Relaxed structures: Rb4HfTe4

Films of Rb4HfTe4 with (110) faces were cut to different thicknesses. Each has the bulk's composition, and bare surfaces. Indices refer to the conventional cell of the ordered crystal (I-42m). The in-plane lattice was held at the bulk's, and all atoms relaxed.

Rb4HfTe4 (I-42m), relaxed in PBEsol:
{"group": "I-42m", "cell": {"a": 7.399, "c": 14.588}, "sites": [["Hf", "2a", 0, 0, 0], ["Rb", "8i", 0.2019, 0.2019, 0.6414], ["Te", "8i", 0.2098, 0.2098, 0.8914]]}

Rb4HfTe4 (I-42m), relaxed in r2SCAN:
{"group": "I-42m", "cell": {"a": 7.5, "c": 14.773}, "sites": [["Hf", "2a", 0, 0, 0], ["Rb", "8i", 0.2006, 0.2006, 0.6414], ["Te", "8i", 0.2081, 0.2081, 0.8919]]}

The (110) surface of Rb4HfTe4 (I-42m), 5.2 Å film, relaxed in HSE06:
9
Lattice="9.1179 0.0213 0 -2.9021 8.6438 0 0 0 17.39" pbc="T T F"
Rb 7.258 1.356 6.472
Te 4.346 3.444 6.546
Rb 3.288 0.637 8.695
Te 0.486 3.203 8.695
Hf 3.004 4.407 8.695
Rb 6.666 5.346 8.695
Te 3.337 7.178 8.695
Te 4.346 3.444 10.844
Rb 7.258 1.356 10.918

The (110) surface of Rb4HfTe4 (I-42m), 5.2 Å film, relaxed in PBEsol:
9
Lattice="8.9762 -0.0001 0 -2.877 8.5026 0 0 0 17.39" pbc="T T F"
Rb 7.147 1.312 6.493
Te 4.277 3.371 6.553
Rb 3.228 0.618 8.695
Te 0.449 3.128 8.695
Hf 2.946 4.326 8.695
Rb 6.548 5.247 8.695
Te 3.28 7.075 8.695
Te 4.277 3.371 10.837
Rb 7.147 1.312 10.897

The (110) surface of Rb4HfTe4 (I-42m), 5.2 Å film, relaxed in r2SCAN:
9
Lattice="9.0934 0.0038 0 -2.9109 8.6149 0 0 0 17.39" pbc="T T F"
Rb 7.243 1.331 6.454
Te 4.33 3.421 6.542
Rb 3.262 0.615 8.695
Te 0.47 3.19 8.695
Hf 2.99 4.382 8.695
Rb 6.645 5.332 8.695
Te 3.312 7.152 8.695
Te 4.33 3.421 10.848
Rb 7.243 1.331 10.936

The (110) surface of Rb4HfTe4 (I-42m), 10.5 Å film, relaxed in HSE06:
18
Lattice="9.1179 0.0213 0 -2.9021 8.6438 0 0 0 22.6219" pbc="T T F"
Rb 7.309 1.319 6.459
Te 4.46 3.362 6.489
Hf 3.052 4.373 8.523
Te 0.495 3.371 8.572
Te 3.181 7.116 8.572
Rb 3.093 0.586 8.874
Rb 6.652 5.548 8.874
Rb 7.426 1.235 10.833
Te 4.323 3.461 10.821
Rb 1.416 5.547 11.789
Te -1.687 7.772 11.801
Rb 3.545 1.215 13.748
Rb 6.201 4.918 13.748
Hf 9.062 0.062 14.099
Te 0.073 2.783 14.05
Te 3.603 7.704 14.05
Te -1.55 7.674 16.133
Rb 1.299 5.63 16.163

The (110) surface of Rb4HfTe4 (I-42m), 10.5 Å film, relaxed in PBEsol:
18
Lattice="8.9762 -0.0001 0 -2.877 8.5026 0 0 0 22.6219" pbc="T T F"
Rb 7.208 1.268 6.542
Te 4.395 3.286 6.56
Te 0.456 3.292 8.633
Hf 2.995 4.29 8.59
Te 3.127 7.015 8.633
Rb 3.044 0.57 8.9
Rb 6.534 5.437 8.9
Rb 7.289 1.21 10.854
Te 4.251 3.39 10.874
Te -1.676 7.641 11.748
Rb 1.362 5.462 11.768
Rb 3.485 1.185 13.722
Rb 6.093 4.822 13.722
Hf 8.922 0.039 14.032
Te 0.077 2.764 13.989
Te 3.506 7.543 13.989
Rb 1.282 5.519 16.08
Te -1.532 7.538 16.062

The (110) surface of Rb4HfTe4 (I-42m), 10.5 Å film, relaxed in r2SCAN:
18
Lattice="9.0934 0.0038 0 -2.9109 8.6149 0 0 0 22.6219" pbc="T T F"
Rb 7.302 1.288 6.454
Te 4.444 3.339 6.507
Hf 3.037 4.348 8.547
Te 0.479 3.351 8.591
Te 3.162 7.091 8.591
Rb 3.075 0.567 8.869
Rb 6.631 5.524 8.869
Rb 7.389 1.226 10.831
Te 4.306 3.438 10.845
Rb 1.387 5.532 11.791
Te -1.696 7.743 11.777
Rb 3.54 1.215 13.753
Rb 6.166 4.876 13.753
Te 0.07 2.782 14.031
Te 3.57 7.66 14.031
Hf 9.039 0.043 14.075
Te -1.558 7.645 16.115
Rb 1.3 5.594 16.168

The (110) surface of Rb4HfTe4 (I-42m), 15.7 Å film, relaxed in HSE06:
27
Lattice="9.1179 0.0213 0 -2.9021 8.6438 0 0 0 27.8538" pbc="T T F"
Rb 7.343 1.295 6.38
Te 4.495 3.337 6.471
Te 0.507 3.358 8.508
Hf 3.062 4.366 8.483
Te 3.198 7.109 8.508
Rb 3.125 0.587 8.837
Rb 6.662 5.517 8.837
Rb 7.39 1.261 10.735
Te 4.3 3.477 10.802
Rb 1.414 5.548 11.748
Te -1.614 7.72 11.733
Hf 9.092 0.04 13.927
Rb 3.526 1.421 13.927
Te -0.044 2.739 13.927
Rb 6 4.87 13.927
Te 3.607 7.829 13.927
Rb 1.414 5.548 16.105
Te -1.614 7.72 16.12
Rb 7.39 1.261 17.119
Te 4.3 3.477 17.052
Rb 3.125 0.587 19.017
Rb 6.662 5.517 19.017
Te 0.507 3.358 19.346
Te 3.198 7.109 19.346
Hf 3.062 4.366 19.371
Te 4.495 3.337 21.383
Rb 7.343 1.295 21.474

The (110) surface of Rb4HfTe4 (I-42m), 15.7 Å film, relaxed in PBEsol:
27
Lattice="8.9762 -0.0001 0 -2.877 8.5026 0 0 0 27.8538" pbc="T T F"
Rb 7.243 1.243 6.511
Te 4.43 3.261 6.586
Te 0.47 3.278 8.617
Hf 3.008 4.281 8.595
Te 3.145 7.006 8.617
Rb 3.076 0.568 8.913
Rb 6.547 5.407 8.913
Rb 7.259 1.232 10.806
Te 4.235 3.401 10.897
Te -1.608 7.592 11.742
Rb 1.37 5.456 11.782
Hf 8.945 0.022 13.927
Rb 3.463 1.382 13.927
Te -0.042 2.728 13.927
Rb 5.9 4.78 13.927
Te 3.501 7.668 13.927
Rb 1.37 5.456 16.072
Te -1.608 7.592 16.111
Rb 7.259 1.232 17.047
Te 4.235 3.401 16.957
Rb 3.076 0.568 18.941
Rb 6.547 5.407 18.941
Te 0.47 3.278 19.237
Te 3.145 7.006 19.237
Hf 3.008 4.281 19.259
Rb 7.243 1.243 21.342
Te 4.43 3.261 21.267

The (110) surface of Rb4HfTe4 (I-42m), 15.7 Å film, relaxed in r2SCAN:
27
Lattice="9.0934 0.0038 0 -2.9109 8.6149 0 0 0 27.8538" pbc="T T F"
Rb 7.336 1.265 6.391
Te 4.479 3.314 6.498
Te 0.492 3.338 8.541
Hf 3.049 4.34 8.518
Te 3.179 7.083 8.541
Rb 3.107 0.566 8.844
Rb 6.642 5.495 8.844
Rb 7.357 1.249 10.747
Te 4.289 3.45 10.834
Te -1.627 7.694 11.732
Rb 1.394 5.527 11.766
Hf 9.064 0.025 13.927
Rb 3.519 1.412 13.927
Te -0.045 2.744 13.927
Rb 5.973 4.833 13.927
Te 3.569 7.782 13.927
Rb 1.394 5.527 16.088
Te -1.627 7.694 16.122
Te 4.289 3.45 17.02
Rb 7.357 1.249 17.106
Rb 3.107 0.566 19.01
Rb 6.642 5.495 19.01
Te 0.492 3.338 19.312
Hf 3.049 4.34 19.336
Te 3.179 7.083 19.312
Te 4.479 3.314 21.356
Rb 7.336 1.265 21.463

The (110) surface of Rb4HfTe4 (I-42m), 20.9 Å film, relaxed in HSE06:
36
Lattice="9.1179 0.0213 0 -2.9021 8.6438 0 0 0 33.0856" pbc="T T F"
Rb 7.365 1.279 6.333
Te 4.519 3.32 6.433
Hf 3.08 4.353 8.438
Te 0.525 3.346 8.46
Te 3.215 7.096 8.46
Rb 3.142 0.574 8.804
Rb 6.679 5.505 8.804
Rb 7.401 1.253 10.687
Te 4.313 3.468 10.761
Rb 1.427 5.538 11.691
Te -1.601 7.71 11.709
Hf 9.087 0.044 13.89
Rb 3.522 1.407 13.879
Te -0.046 2.744 13.871
Rb 6.012 4.878 13.879
Te 3.602 7.83 13.871
Rb 1.364 5.583 16.012
Te -1.652 7.747 16.105
Te 4.358 3.436 16.98
Rb 7.374 1.272 17.074
Rb 2.904 0.546 19.207
Te 0.494 3.497 19.215
Hf 3.077 4.355 19.196
Rb 6.63 5.739 19.207
Te 3.061 7.076 19.215
Rb 7.437 1.227 21.395
Te 4.409 3.399 21.376
Te -1.697 7.779 22.324
Rb 1.391 5.564 22.398
Rb 3.571 1.172 24.281
Rb 6.25 4.907 24.281
Hf 9.09 0.041 24.648
Te 0.107 2.763 24.625
Te 3.632 7.678 24.625
Te -1.491 7.632 26.653
Rb 1.355 5.59 26.753

The (110) surface of Rb4HfTe4 (I-42m), 20.9 Å film, relaxed in PBEsol:
36
Lattice="8.9762 -0.0001 0 -2.877 8.5026 0 0 0 33.0856" pbc="T T F"
Rb 7.263 1.229 6.509
Te 4.452 3.245 6.596
Te 0.486 3.268 8.613
Hf 3.023 4.27 8.596
Te 3.16 6.995 8.613
Rb 3.09 0.559 8.922
Rb 6.56 5.397 8.922
Rb 7.27 1.224 10.803
Te 4.243 3.395 10.903
Rb 1.38 5.449 11.77
Te -1.595 7.583 11.756
Hf 8.945 0.023 13.931
Rb 3.463 1.367 13.93
Te -0.039 2.728 13.917
Rb 5.914 4.784 13.93
Te 3.502 7.665 13.917
Rb 1.336 5.481 16.029
Te -1.632 7.609 16.132
Te 4.295 3.358 16.954
Rb 7.262 1.229 17.057
Rb 2.865 0.533 19.156
Te 0.453 3.414 19.168
Hf 3.018 4.274 19.154
Rb 6.513 5.618 19.156
Te 3.01 6.979 19.168
Rb 7.306 1.198 21.316
Te 4.331 3.332 21.33
Te -1.684 7.647 22.183
Rb 1.343 5.475 22.283
Rb 3.51 1.145 24.163
Rb 6.139 4.81 24.163
Hf 8.95 0.019 24.49
Te 0.11 2.744 24.473
Te 3.535 7.519 24.473
Te -1.474 7.496 26.49
Rb 1.336 5.481 26.577

The (110) surface of Rb4HfTe4 (I-42m), 20.9 Å film, relaxed in r2SCAN:
36
Lattice="9.0934 0.0038 0 -2.9109 8.6149 0 0 0 33.0856" pbc="T T F"
Rb 7.359 1.248 6.346
Te 4.504 3.296 6.467
Te 0.51 3.325 8.498
Hf 3.068 4.326 8.48
Te 3.197 7.07 8.498
Rb 3.123 0.554 8.818
Rb 6.659 5.483 8.818
Rb 7.369 1.241 10.705
Te 4.301 3.442 10.801
Rb 1.406 5.518 11.715
Te -1.615 7.686 11.713
Hf 9.059 0.028 13.897
Rb 3.515 1.399 13.891
Te -0.047 2.748 13.88
Rb 5.984 4.841 13.891
Te 3.565 7.782 13.88
Rb 1.349 5.559 16.008
Te -1.661 7.719 16.113
Te 4.341 3.413 16.973
Rb 7.351 1.254 17.077
Rb 2.893 0.531 19.195
Te 0.474 3.473 19.205
Hf 3.057 4.334 19.189
Rb 6.606 5.708 19.195
Te 3.044 7.057 19.205
Rb 7.408 1.213 21.371
Te 4.387 3.38 21.372
Te -1.701 7.747 22.284
Rb 1.367 5.546 22.381
Rb 3.568 1.173 24.268
Rb 6.215 4.863 24.268
Hf 9.07 0.02 24.606
Te 0.106 2.76 24.588
Te 3.602 7.634 24.588
Te -1.498 7.602 26.618
Rb 1.357 5.553 26.739
